Relaxed point defects in Sb2Te3 (R-3m)

Each is one defect in a periodic cell, named by the atoms that it adds and removes. Nearby atoms may have rearranged, and its site needn't be the most stable one. Unless it was free, the lattice is the bulk crystal's, which may come from another functional.

One Te vacancy (Sb20Te29, charge +2), relaxed in r2SCAN+rVV10:
49
Lattice="10.7095 -3.7099 0 -4.2838 2.4732 -10.3325 0 14.8395 0" pbc="T T T"
Te -0.008 2.472 -10.279
Te 4.32 2.477 -10.267
Te 2.133 13.588 -10.32
Sb 2.181 1.22 -8.373
Sb -2.136 8.663 -8.406
Sb 0.017 12.363 -8.376
Sb 4.292 12.352 -8.398
Sb 6.417 1.287 -8.335
Sb -0.034 4.927 -8.309
Sb 4.281 4.885 -8.302
Sb 6.37 8.591 -8.324
Sb 2.116 8.715 -8.26
Sb -2.05 16.098 -8.275
Te -2.164 11.141 -6.672
Te 6.413 11.098 -6.71
Te 4.305 -0.035 -6.641
Te -2.167 3.713 -6.591
Te 2.137 3.695 -6.625
Te 6.426 3.734 -6.642
Te 4.233 7.438 -6.613
Te -0.024 7.457 -6.636
Te 2.114 11.181 -6.635
Te 0.003 14.827 -6.633
Te 2.121 6.125 -3.754
Te 0.014 9.836 -3.775
Te 0.06 2.415 -3.663
Te 4.369 2.487 -3.658
Te 8.56 2.455 -3.674
Te 6.428 6.201 -3.726
Te 4.275 9.904 -3.678
Te 8.578 9.9 -3.697
Te 2.166 13.573 -3.698
Sb 8.57 4.999 -2.06
Sb -0.032 12.304 -2.096
Sb 2.228 1.246 -1.998
Sb -0.001 4.945 -1.98
Sb 4.24 5.014 -2.016
Sb 2.104 8.59 -2.033
Sb 6.426 8.672 -1.997
Sb 8.745 -2.552 -1.897
Sb 4.162 12.262 -1.907
Sb 6.426 1.463 -1.844
Te 6.435 3.72 -0.052
Te 0.008 7.418 -0.051
Te 8.581 7.414 -0.052
Te 2.163 11.151 -0.107
Te -0.024 14.85 -0.101
Te 2.16 3.697 -0.008
Te 4.278 7.421 -0.031

One Te vacancy (Sb20Te29, charge -2), relaxed in r2SCAN+rVV10:
49
Lattice="10.7095 -3.7099 0 -4.2838 2.4732 -10.3325 0 14.8395 0" pbc="T T T"
Te 4.363 2.366 -10.312
Te -0.033 2.465 -10.269
Te -2.15 6.052 -10.329
Te 2.177 6.171 -10.33
Sb 2.188 8.708 -8.478
Sb 6.537 0.699 -8.424
Sb 0.11 5.014 -8.401
Sb -2.175 8.51 -8.41
Sb 6.42 8.63 -8.368
Sb -0.112 12.461 -8.445
Sb -2.436 16.432 -8.372
Sb 2.051 1.226 -8.344
Sb 4.39 4.836 -8.342
Sb 4.308 12.387 -8.173
Te 6.437 3.7 -6.666
Te 0.042 7.448 -6.691
Te 4.288 7.425 -6.709
Te -2.151 11.111 -6.731
Te 2.131 11.112 -6.718
Te -0.047 14.851 -6.693
Te 2.183 3.716 -6.646
Te 6.412 11.137 -6.609
Te 4.313 0.004 -6.542
Te -2.089 3.786 -6.534
Te 0.017 2.416 -3.751
Te 2.165 13.515 -3.809
Te 6.448 -1.242 -3.657
Te 2.177 6.127 -3.666
Te 6.455 6.203 -3.667
Te 0.044 9.881 -3.705
Te 4.312 9.901 -3.65
Te 8.615 9.878 -3.727
Te 4.337 2.436 -3.616
Te 8.599 2.48 -3.598
Sb 8.549 -2.49 -2.07
Sb 1.786 0.941 -2.008
Sb 4.264 4.855 -1.981
Sb 8.631 5.076 -2.01
Sb 2.076 8.711 -2.026
Sb 6.417 1.25 -1.907
Sb -0.012 4.927 -1.929
Sb 6.385 8.616 -1.91
Sb 4.275 12.338 -1.876
Sb 0.041 13.048 -1.895
Te 0.023 7.408 -0.019
Te 4.295 7.425 -0.02
Te 8.638 7.511 -0.01
Te 6.443 11.149 -0.021
Te 2.108 11.199 -0.02

One Sb vacancy (Sb19Te30, charge -3), relaxed in r2SCAN+rVV10:
49
Lattice="10.7095 -3.7099 0 -4.2838 2.4732 -10.3325 0 14.8395 0" pbc="T T T"
Sb 6.417 8.649 -8.392
Sb -2.176 8.651 -8.402
Sb 2.118 8.677 -8.394
Sb 6.38 1.162 -8.251
Sb 0.078 4.888 -8.285
Sb 4.194 4.875 -8.331
Sb 0.011 12.479 -8.308
Sb 4.302 12.459 -8.299
Sb -2.037 16.012 -8.328
Te 4.238 0.039 -6.713
Te 2.122 3.66 -6.73
Te 4.249 7.419 -6.712
Te -0.038 7.463 -6.673
Te -2.195 11.121 -6.684
Te 6.414 11.111 -6.68
Te 0.041 14.874 -6.729
Te -2.105 3.697 -6.609
Te 6.384 3.705 -6.642
Te 2.125 11.186 -6.645
Te 6.45 -1.256 -3.727
Te 4.306 2.449 -3.656
Te 0.034 2.465 -3.684
Te 8.582 2.45 -3.689
Te 2.162 6.183 -3.692
Te 6.431 6.171 -3.698
Te 0.008 9.89 -3.694
Te 4.311 9.905 -3.682
Te 8.595 9.885 -3.704
Te 2.167 13.611 -3.7
Sb 8.614 -2.455 -2.009
Sb 6.463 1.222 -1.97
Sb 4.258 4.979 -1.98
Sb 8.512 4.971 -2.019
Sb 2.108 8.598 -1.99
Sb 0.003 12.397 -1.982
Sb 4.302 12.374 -2.004
Sb 2.24 1.206 -1.863
Sb -0.071 4.86 -1.878
Sb 6.439 8.793 -1.891
Te -0.001 0.004 -0.015
Te 4.334 -0.014 0
Te 8.54 -0.041 -0.015
Te 2.138 3.713 -0.021
Te 6.422 3.711 -0.005
Te -0.013 7.418 -0.035
Te 4.27 7.431 -0.004
Te 8.557 7.428 -0.02
Te 2.151 11.143 -0.007
Te 6.438 11.177 -0.029

One interstitial Te atom (Sb20Te31, charge -2), relaxed in r2SCAN+rVV10:
51
Lattice="10.7095 -3.7099 0 -4.2838 2.4732 -10.3325 0 14.8395 0" pbc="T T T"
Te 4.414 2.71 -10.312
Te 4.332 9.876 -10.29
Te -4.245 17.282 -10.246
Sb -2.182 8.273 -8.722
Sb 2.228 1.474 -8.461
Sb 0.022 4.872 -8.458
Sb 4.094 12.51 -8.505
Sb 2.12 8.701 -8.407
Sb 6.431 1.172 -8.31
Sb 4.307 5.084 -8.274
Sb 6.639 8.372 -8.326
Sb -2.278 15.941 -8.147
Sb -0.107 12.517 -8.048
Te -2.097 10.379 -6.89
Te 4.194 0.13 -6.759
Te -0.06 7.333 -6.794
Te -2.128 3.734 -6.659
Te 6.42 3.704 -6.688
Te 2.168 3.874 -6.631
Te 4.317 7.576 -6.582
Te 2.086 11.166 -6.639
Te 5.978 11.738 -6.57
Te 0.41 15.188 -6.608
Te -2.418 13.408 -6.37
Te 2.102 13.407 -3.856
Te 4.354 2.371 -3.799
Te 2.211 6.166 -3.85
Te -0.031 2.427 -3.749
Te 8.548 2.469 -3.744
Te 6.48 6.253 -3.69
Te -0.008 9.939 -3.684
Te 4.386 9.851 -3.703
Te 6.502 -1.193 -3.596
Te 8.641 10.056 -3.258
Sb 2.178 1.147 -2.215
Sb 0.051 4.939 -2.159
Sb 8.555 4.946 -2.07
Sb 4.285 4.95 -2.069
Sb 2.163 8.679 -2.057
Sb 4.254 12.345 -2.041
Sb 6.401 1.219 -1.925
Sb 6.439 8.65 -1.821
Sb 0.108 12.334 -1.826
Sb 8.573 -2.31 -1.728
Te 2.18 3.435 -0.315
Te 0.059 7.348 -0.158
Te 4.179 -0.064 -0.066
Te 2.205 11.041 -0.071
Te 6.417 3.773 -0.006
Te 4.256 7.391 -0.036
Te 6.263 11.27 -0.032

One interstitial Sb atom (Sb21Te30, charge +3), relaxed in r2SCAN+rVV10:
51
Lattice="10.7095 -3.7099 0 -4.2838 2.4732 -10.3325 0 14.8395 0" pbc="T T T"
Te 0.052 2.566 -10.324
Te -0.079 9.873 -10.277
Te -4.251 17.281 -10.317
Te 2.148 13.696 -10.226
Sb 6.505 8.601 -8.714
Sb -2.035 16.153 -8.454
Sb 4.246 4.803 -8.404
Sb -2.203 8.454 -8.427
Sb 2.052 8.705 -8.428
Sb 4.241 12.392 -8.373
Sb 6.388 1.148 -8.293
Sb 0.003 5 -8.282
Sb 0.087 12.456 -8.323
Sb 2.144 1.296 -8.194
Te 4.323 7.355 -6.835
Te -2.166 11.018 -6.823
Te 6.481 11.143 -6.844
Te 6.356 3.679 -6.667
Te 4.252 -0.001 -6.573
Te -2.148 3.72 -6.628
Te -0.057 7.481 -6.643
Te 2.127 11.145 -6.646
Te -0.012 14.879 -6.591
Te 2.113 3.79 -6.545
Sb 6.432 8.653 -5.172
Te 0.03 2.393 -3.793
Te 8.605 2.476 -3.766
Te 6.498 -1.205 -3.675
Te 4.292 2.46 -3.713
Te 2.157 6.145 -3.749
Te 0.018 9.875 -3.695
Te 2.202 13.541 -3.695
Te 6.373 6.168 -3.495
Te 4.312 9.999 -3.517
Te 8.533 9.957 -3.505
Sb 2.142 1.185 -2.058
Sb 0.002 4.887 -2.145
Sb 6.466 1.324 -2.047
Sb 8.613 4.92 -1.963
Sb 2.055 8.569 -2.015
Sb 8.606 -2.33 -1.935
Sb 4.177 4.869 -1.888
Sb 0.09 12.317 -1.913
Sb 4.348 12.566 -1.915
Sb 6.344 8.715 -1.63
Te -0.004 7.325 -0.112
Te 2.224 11.149 -0.065
Te 8.57 -0.001 -0.005
Te 2.093 3.615 -0.016
Te 6.397 3.741 -0.023
Te 8.568 7.42 -0.003

Te in place of one Sb atom (Sb37Te58, charge +1), relaxed in r2SCAN+rVV10:
95
Lattice="-4.2838 9.893 -10.3325 -14.9933 3.7099 0 -4.2838 12.3662 10.3325" pbc="T T T"
Sb -8.577 12.35 -8.365
Sb -17.145 12.355 -8.364
Sb -12.867 12.352 -8.362
Te -4.286 7.418 -6.678
Te -14.996 11.128 -6.678
Te -10.709 11.122 -6.682
Te -6.424 11.122 -6.679
Te -17.135 14.833 -6.682
Te -12.854 14.835 -6.669
Te -8.571 14.823 -6.68
Te -17.142 17.314 -3.65
Te -12.839 17.322 -3.657
Te -10.711 6.189 -3.647
Te -6.431 6.19 -3.649
Te -17.14 9.903 -3.644
Te -12.852 9.898 -3.644
Te -8.568 9.898 -3.644
Te -4.288 9.903 -3.648
Te -14.998 13.602 -3.646
Te -10.709 13.604 -3.647
Te -6.426 13.606 -3.642
Te -8.566 17.313 -3.642
Sb -4.281 4.937 -1.98
Sb -12.845 4.958 -1.967
Sb -8.567 4.953 -1.96
Sb -14.984 8.671 -1.965
Sb -10.706 8.661 -1.957
Sb -6.429 8.662 -1.974
Sb -17.131 12.378 -1.967
Sb -12.852 12.372 -1.955
Sb -8.575 12.386 -1.976
Sb -19.272 16.092 -1.965
Sb -14.967 16.1 -1.985
Sb -10.691 16.097 -1.961
Sb -6.41 16.092 -1.956
Sb -17.131 19.802 -1.968
Sb -12.838 19.805 -1.962
Sb -8.549 19.796 -1.96
Te -0.001 0.001 0
Te -10.712 3.712 0.004
Te -6.427 3.705 0.003
Te -2.142 3.707 -0.001
Te -12.853 7.423 0.004
Te -8.571 7.419 0.005
Te -4.287 7.41 0.013
Te -14.995 11.126 0.002
Te -10.716 11.135 0.008
Te -6.438 11.138 0.018
Te -17.133 14.844 0.016
Te -12.859 14.843 0
Te -8.569 14.84 0.005
Te -15.002 18.548 -0.008
Te -10.715 18.548 0.001
Te -19.275 18.555 0.004
Te -21.418 22.26 0.003
Te -17.138 22.263 -0.002
Te -12.854 22.258 -0.004
Te -4.296 9.878 1.905
Sb -6.448 6.15 1.962
Sb -15.005 6.168 1.967
Sb -10.727 6.173 1.968
Sb -17.147 9.854 1.964
Sb -12.867 9.885 1.971
Sb -8.603 9.888 1.963
Sb -14.983 13.606 1.965
Sb -10.722 13.6 1.971
Sb -6.448 13.612 1.971
Sb -17.132 17.322 1.968
Sb -12.855 17.311 1.971
Sb -8.578 17.311 1.971
Sb -19.285 21.016 1.968
Sb -15 21.018 1.964
Sb -10.719 21.015 1.97
Te -6.42 8.658 3.634
Te -17.14 12.36 3.641
Te -19.277 16.064 3.646
Te -10.713 8.649 3.664
Te -14.997 8.651 3.655
Te -12.854 12.365 3.66
Te -8.578 12.372 3.655
Te -14.992 16.079 3.654
Te -10.712 16.083 3.654
Te -6.423 16.084 3.659
Te -17.135 19.789 3.658
Te -12.853 19.787 3.652
Te -15.009 11.143 6.669
Te -10.711 11.136 6.679
Te -6.429 11.132 6.684
Te -17.14 14.846 6.684
Te -12.857 14.845 6.683
Te -8.571 14.845 6.682
Te -19.28 18.547 6.671
Sb -14.988 13.619 8.366
Sb -10.711 13.605 8.367
Sb -6.409 13.604 8.364

Sb in place of one Te atom (Sb39Te56, charge -1), relaxed in r2SCAN+rVV10:
95
Lattice="-4.2838 9.893 -10.3325 -14.9933 3.7099 0 -4.2838 12.3662 10.3325" pbc="T T T"
Te -4.287 9.892 -10.33
Sb -17.124 12.364 -8.351
Sb -12.881 12.357 -8.358
Sb -8.579 12.364 -8.367
Te -4.287 7.411 -6.665
Te -14.991 11.115 -6.693
Te -10.713 11.126 -6.69
Te -6.427 11.129 -6.668
Te -17.127 14.844 -6.682
Te -12.845 14.844 -6.695
Te -8.573 14.838 -6.697
Sb -4.287 9.9 -3.883
Te -6.425 6.177 -3.679
Te -17.15 9.889 -3.686
Te -8.581 9.909 -3.687
Te -14.995 13.612 -3.692
Te -10.725 13.606 -3.652
Te -6.45 13.605 -3.693
Te -17.132 17.316 -3.691
Te -12.857 17.316 -3.655
Te -8.562 17.315 -3.652
Te -10.713 6.185 -3.648
Te -12.852 9.897 -3.65
Sb -6.325 8.73 -2.15
Sb -19.282 15.985 -2.15
Sb -17.217 12.425 -2.148
Sb -12.849 4.963 -1.969
Sb -8.55 4.969 -1.96
Sb -4.278 4.96 -1.96
Sb -14.989 8.685 -1.967
Sb -10.682 8.662 -1.965
Sb -12.865 12.371 -1.968
Sb -8.564 12.38 -1.967
Sb -15.006 16.075 -1.973
Sb -10.707 16.09 -1.975
Sb -6.406 16.077 -1.968
Sb -17.143 19.784 -1.97
Sb -12.843 19.795 -1.973
Sb -8.558 19.794 -1.965
Te -10.719 3.707 -0.006
Te -6.425 3.704 -0.012
Te -2.144 3.711 -0.01
Te -12.86 7.423 -0.008
Te -8.575 7.415 0.005
Te -4.291 7.426 -0.022
Te -15.002 11.131 0
Te -10.717 11.135 -0.015
Te -6.43 11.124 -0.025
Te -17.152 14.833 -0.031
Te -12.858 14.843 -0.013
Te -8.57 14.842 -0.01
Te -19.278 18.543 -0.003
Te -14.995 18.544 -0.014
Te -10.711 18.553 -0.001
Te -21.422 22.259 -0.008
Te -17.135 22.258 -0.01
Te -12.85 22.256 -0.001
Sb -10.673 6.219 1.931
Sb -6.436 6.185 1.93
Sb -17.161 9.893 1.935
Sb -12.905 9.908 1.929
Sb -8.584 9.879 1.936
Sb -4.305 9.879 1.936
Sb -15.027 13.594 1.924
Sb -6.438 13.572 1.929
Sb -17.158 17.28 1.923
Sb -19.291 20.952 1.914
Sb -14.982 6.176 1.98
Sb -10.73 13.588 1.969
Sb -12.866 17.302 1.959
Sb -8.571 17.303 1.974
Sb -15.011 21.009 1.963
Sb -10.709 21.02 1.974
Te -15 8.659 3.641
Te -10.708 8.661 3.631
Te -6.424 8.654 3.625
Te -17.147 12.365 3.629
Te -12.863 12.372 3.637
Te -8.569 12.36 3.63
Te -19.284 16.063 3.627
Te -15.004 16.066 3.628
Te -10.712 16.068 3.646
Te -6.43 16.06 3.637
Te -17.141 19.769 3.629
Te -12.858 19.778 3.646
Te -14.997 11.134 6.673
Te -10.715 11.124 6.675
Te -6.424 11.137 6.675
Te -17.139 14.845 6.68
Te -12.851 14.846 6.681
Te -8.565 14.845 6.677
Te -19.283 18.566 6.678
Sb -14.981 13.62 8.365
Sb -10.696 13.605 8.356
Sb -6.414 13.614 8.367
